Relaxed point defects in C3Al7N3 (P63mc)

Each is one defect in a periodic cell, named by the atoms that it adds and removes. Nearby atoms may have rearranged, and its site needn't be the most stable one. Unless it was free, the lattice is the bulk crystal's, which may come from another functional.

One N vacancy (Al98C42N41, net moment 0.4 μB), relaxed in r2SCAN:
181
Lattice="-8.0878 -2.8017 0 6.4702 -5.6034 0 0 0 31.6502" pbc="T T T"
C -3.235 -5.603 0.105
C 0 -5.604 0.105
C 3.235 -5.603 0.108
C -4.853 -2.802 0.108
C -1.617 -2.802 0.108
C 1.618 -2.802 0.109
C 0 0 0.105
Al -1.618 -6.537 0.982
Al 1.616 -6.536 0.984
Al -6.472 -3.734 0.983
Al -3.235 -3.737 0.984
Al 0 -3.738 0.983
Al 3.237 -3.735 0.983
Al -1.616 -0.933 0.984
N -1.618 -6.537 2.86
N 1.615 -6.536 2.862
N -6.473 -3.733 2.861
N -3.235 -3.738 2.862
N -0.001 -3.74 2.861
N 3.239 -3.734 2.861
N -1.615 -0.932 2.862
Al -1.618 -8.399 3.441
Al -3.229 -5.606 3.441
Al -0.006 -5.607 3.441
Al 3.235 -5.603 3.432
Al -4.853 -2.802 3.432
Al -1.617 -2.802 3.432
Al 1.618 -2.802 3.43
N -1.617 -8.4 5.327
N -3.231 -5.606 5.327
N -0.004 -5.606 5.327
N 3.236 -5.604 5.309
N -4.853 -2.8 5.309
N -1.618 -2.803 5.309
N 1.618 -2.802 5.305
Al 1.623 -6.539 5.893
Al -6.464 -3.738 5.892
Al -3.237 -3.73 5.893
Al -0.001 -3.729 5.892
Al 3.23 -3.739 5.892
Al -1.622 -0.938 5.893
Al -1.618 -6.537 5.954
N 1.64 -6.529 7.765
N -6.46 -3.748 7.765
N -3.254 -3.72 7.765
N 0.005 -3.721 7.765
N 3.219 -3.739 7.765
N -1.621 -0.958 7.765
Al 3.26 -5.604 8.412
Al -3.378 -5.521 8.42
Al 0.143 -5.521 8.42
Al -4.864 -2.78 8.412
Al -1.631 -2.823 8.412
Al 1.618 -2.802 8.41
Al 0 -0.165 8.42
C -3.239 -5.6 10.344
C 0.005 -5.602 10.344
C -0.001 -0.005 10.344
C 3.236 -5.603 10.371
C -4.853 -2.802 10.371
C -1.617 -2.802 10.371
C 1.618 -2.802 10.37
Al -1.618 -6.537 10.616
Al 1.624 -6.543 10.682
Al -6.463 -3.737 10.682
Al -3.234 -3.727 10.682
Al -0.002 -3.729 10.682
Al 3.23 -3.741 10.682
Al -1.625 -0.937 10.682
Al -1.619 -8.397 12.528
Al -3.227 -5.606 12.528
Al -0.006 -5.608 12.528
Al 3.235 -5.602 12.524
Al -4.854 -2.802 12.524
Al -1.617 -2.802 12.524
Al 1.618 -2.802 12.523
C -1.618 -6.537 12.932
C 1.616 -6.536 12.93
C -6.474 -3.734 12.93
C -3.235 -3.738 12.93
C 0.001 -3.74 12.93
C 3.239 -3.733 12.93
C -1.615 -0.933 12.93
Al -1.618 -6.537 14.823
Al 1.617 -6.537 14.82
Al -6.471 -3.735 14.82
Al -3.235 -3.736 14.82
Al 0 -3.737 14.82
Al 3.236 -3.735 14.82
Al -1.617 -0.934 14.82
C -3.235 -5.603 15.895
C 0 -5.604 15.895
C 3.235 -5.603 15.892
C -4.853 -2.802 15.892
C -1.617 -2.802 15.892
C 1.618 -2.802 15.892
C 0 0 15.895
Al 0 -7.472 16.797
Al -4.853 -4.669 16.796
Al -1.617 -4.669 16.797
Al 1.618 -4.669 16.796
Al 4.852 -4.67 16.797
Al -3.235 -1.868 16.795
Al 0 -1.868 16.796
N 0 -7.471 18.664
N -4.853 -4.669 18.663
N -1.618 -4.669 18.664
N 1.618 -4.669 18.663
N 4.853 -4.67 18.664
N -3.235 -1.868 18.663
N 0 -1.868 18.663
Al -3.235 -5.603 19.26
Al 0 -5.603 19.26
Al 3.235 -5.603 19.261
Al -4.853 -2.802 19.261
Al -1.618 -2.802 19.261
Al 1.618 -2.802 19.261
Al 0 0 19.26
N -3.235 -5.603 21.129
N 0 -5.603 21.129
N 3.235 -5.603 21.129
N -4.853 -2.802 21.129
N -1.618 -2.802 21.129
N 1.618 -2.802 21.129
N 0 0 21.129
Al 0 -7.471 21.733
Al -4.853 -4.67 21.733
Al -1.618 -4.669 21.733
Al 1.618 -4.669 21.733
Al 4.853 -4.669 21.733
Al -3.235 -1.868 21.733
Al 0 -1.868 21.733
N 0 -7.471 23.6
N -4.853 -4.669 23.6
N -1.618 -4.67 23.6
N 1.618 -4.669 23.6
N 4.853 -4.669 23.6
N -3.235 -1.868 23.6
N 0 -1.868 23.6
Al -3.235 -5.603 24.218
Al 0 -5.603 24.218
Al 3.235 -5.603 24.218
Al -4.853 -2.802 24.218
Al -1.618 -2.802 24.218
Al 1.618 -2.802 24.218
Al 0 0 24.218
C -3.235 -5.603 26.194
C 0 -5.603 26.194
C 3.235 -5.603 26.194
C -4.853 -2.802 26.194
C -1.618 -2.802 26.194
C 1.618 -2.802 26.194
C 0 0 26.194
Al 0 -7.471 26.454
Al -4.853 -4.67 26.454
Al -1.618 -4.669 26.454
Al 1.618 -4.669 26.454
Al 4.853 -4.67 26.454
Al -3.235 -1.868 26.453
Al 0 -1.868 26.454
Al -3.235 -5.603 28.324
Al 0 -5.603 28.324
Al 3.235 -5.604 28.324
Al -4.852 -2.802 28.324
Al -1.618 -2.801 28.324
Al 1.618 -2.802 28.324
Al 0 0 28.324
C 0 -7.471 28.769
C -4.853 -4.669 28.77
C -1.618 -4.669 28.769
C 1.618 -4.669 28.77
C 4.853 -4.67 28.769
C -3.235 -1.868 28.771
C 0 -1.868 28.77
Al 0 -7.471 30.637
Al -4.853 -4.669 30.638
Al -1.618 -4.67 30.637
Al 1.618 -4.669 30.638
Al 4.853 -4.67 30.637
Al -3.235 -1.868 30.639
Al 0 -1.868 30.638
